Relaxed surfaces of NiCo4Pt4 (C2/m)

Miller indices refer to the conventional cell with roughly a = 4.6 Å, b = 7.9 Å, c = 6.5 Å, beta = 90.3°. A slab's termination, or an adsorbate's site, needn't be the most stable one. Unless it was free, the lattice is the bulk crystal's, which may come from another functional.

A (001) slab with O added as an adsorbate (Co24Ni6OPt24, net moment 61.7 μB), relaxed in r2SCAN with the first 27 atoms held:
55
Lattice="6.8621 4.0237 0 -6.8621 4.0237 0 0 0 24.7249" pbc="T T F"
Pt 0.891 1.338 5.865
Pt -1.396 2.685 5.865
Pt 3.179 2.685 5.865
Co -3.694 4.024 5.947
Co 0.881 4.024 5.947
Co 5.455 4.024 5.947
Pt -1.396 5.362 5.865
Pt 3.179 5.362 5.865
Pt 0.891 6.709 5.865
Co -4.412 2.792 7.905
Co 0.162 2.792 7.905
Co 4.737 2.792 7.905
Ni -6.705 4.024 7.907
Ni -2.13 4.024 7.907
Ni 2.445 4.024 7.907
Co -4.412 5.255 7.905
Co 0.162 5.255 7.905
Co 4.737 5.255 7.905
Co -5.122 4.024 9.942
Co -0.547 4.024 9.942
Co 4.027 4.024 9.942
Pt -0.555 1.327 9.958
Pt -2.842 2.697 9.958
Pt 1.733 2.697 9.958
Pt -2.842 5.35 9.958
Pt 1.733 5.35 9.958
Pt -0.555 6.721 9.958
Pt 3.365 2.7 12.249
Pt 3.365 5.347 12.249
Pt 1.08 1.328 12.289
Pt -1.209 2.695 12.255
Co -3.515 4.024 12.27
Co 1.077 4.024 12.293
Pt -1.209 5.352 12.255
Pt 1.08 6.72 12.289
Co 5.628 4.024 12.363
Co -1.938 1.352 14.332
Co -4.124 2.801 14.31
Co 0.271 2.819 14.327
Ni -6.493 4.024 14.323
Ni -1.945 4.024 14.323
Ni 2.644 4.024 14.281
Co -4.124 5.247 14.31
Co 0.271 5.228 14.327
Co -1.938 6.696 14.332
Co -4.961 4.024 16.244
Co 4.238 4.024 16.237
Pt 1.945 2.692 16.293
Pt 1.945 5.356 16.293
Pt -0.333 1.322 16.353
Co -0.235 4.024 16.395
Pt -0.333 6.726 16.353
Pt -2.688 2.63 16.496
Pt -2.688 5.418 16.496
O -1.635 4.024 17.585

A (001) slab with O added as an adsorbate (Co24Ni6OPt24, net moment 61.7 μB), relaxed in r2SCAN with the first 27 atoms held:
55
Lattice="6.8621 4.0237 0 -6.8621 4.0237 0 0 0 24.7249" pbc="T T F"
Pt 0.891 1.338 5.865
Pt -1.396 2.685 5.865
Pt 3.179 2.685 5.865
Co -3.694 4.024 5.947
Co 0.881 4.024 5.947
Co 5.455 4.024 5.947
Pt -1.396 5.362 5.865
Pt 3.179 5.362 5.865
Pt 0.891 6.709 5.865
Co -4.412 2.792 7.905
Co 0.162 2.792 7.905
Co 4.737 2.792 7.905
Ni -6.705 4.024 7.907
Ni -2.13 4.024 7.907
Ni 2.445 4.024 7.907
Co -4.412 5.255 7.905
Co 0.162 5.255 7.905
Co 4.737 5.255 7.905
Co -5.122 4.024 9.942
Co -0.547 4.024 9.942
Co 4.027 4.024 9.942
Pt -0.555 1.327 9.958
Pt -2.842 2.697 9.958
Pt 1.733 2.697 9.958
Pt -2.842 5.35 9.958
Pt 1.733 5.35 9.958
Pt -0.555 6.721 9.958
Pt 1.082 1.322 12.263
Pt -1.205 2.697 12.281
Pt 3.366 2.687 12.278
Co -3.497 4.023 12.318
Co 1.071 4.021 12.274
Co 5.65 4.012 12.292
Pt 3.372 5.342 12.257
Pt -1.206 5.351 12.27
Pt 1.085 6.723 12.257
Co -1.97 1.218 14.316
Co -4.23 2.758 14.308
Co 0.411 2.806 14.319
Ni -6.497 4.014 14.3
Ni 2.652 4.013 14.337
Ni -1.928 4.058 14.333
Co -4.186 5.292 14.343
Co 0.405 5.257 14.297
Co -1.983 6.834 14.321
Pt -0.375 1.34 16.308
Pt -2.659 2.68 16.318
Co -4.962 3.971 16.258
Co -0.377 4.017 16.252
Pt -0.361 6.708 16.314
Co 4.265 4.096 16.405
Pt 1.909 5.37 16.365
Pt 1.84 2.665 16.47
Pt -2.645 5.29 16.497
O 3.563 2.891 17.598

A (001) slab with O added as an adsorbate (Co24Ni6OPt24, net moment 61.9 μB), relaxed in r2SCAN with the first 27 atoms held:
55
Lattice="6.8621 4.0237 0 -6.8621 4.0237 0 0 0 24.7249" pbc="T T F"
Pt 0.891 1.338 5.865
Pt -1.396 2.685 5.865
Pt 3.179 2.685 5.865
Co -3.694 4.024 5.947
Co 0.881 4.024 5.947
Co 5.455 4.024 5.947
Pt -1.396 5.362 5.865
Pt 3.179 5.362 5.865
Pt 0.891 6.709 5.865
Co -4.412 2.792 7.905
Co 0.162 2.792 7.905
Co 4.737 2.792 7.905
Ni -6.705 4.024 7.907
Ni -2.13 4.024 7.907
Ni 2.445 4.024 7.907
Co -4.412 5.255 7.905
Co 0.162 5.255 7.905
Co 4.737 5.255 7.905
Co -5.122 4.024 9.942
Co -0.547 4.024 9.942
Co 4.027 4.024 9.942
Pt -0.555 1.327 9.958
Pt -2.842 2.697 9.958
Pt 1.733 2.697 9.958
Pt -2.842 5.35 9.958
Pt 1.733 5.35 9.958
Pt -0.555 6.721 9.958
Pt -1.224 2.704 12.248
Pt 1.067 1.333 12.261
Pt 3.357 2.697 12.276
Co -3.519 4.023 12.267
Co 1.065 4.016 12.313
Co 5.637 4.03 12.285
Pt 3.354 5.345 12.266
Pt -1.221 5.357 12.273
Pt 1.067 6.725 12.278
Co -1.911 1.263 14.304
Co -4.184 2.745 14.331
Co 0.244 2.748 14.323
Ni -1.965 3.978 14.317
Ni 2.652 4.017 14.319
Ni -6.504 4.071 14.343
Co -4.215 5.178 14.275
Co 0.369 5.263 14.302
Co -1.923 6.869 14.323
Co -0.374 4.049 16.249
Pt 1.873 2.641 16.286
Co -4.957 3.999 16.282
Pt -2.699 5.354 16.303
Pt -0.387 6.669 16.328
Co 4.11 3.905 16.363
Pt 1.884 5.329 16.351
Pt -0.349 1.31 16.491
Pt -2.687 2.741 16.486
O 4.775 5.114 17.576
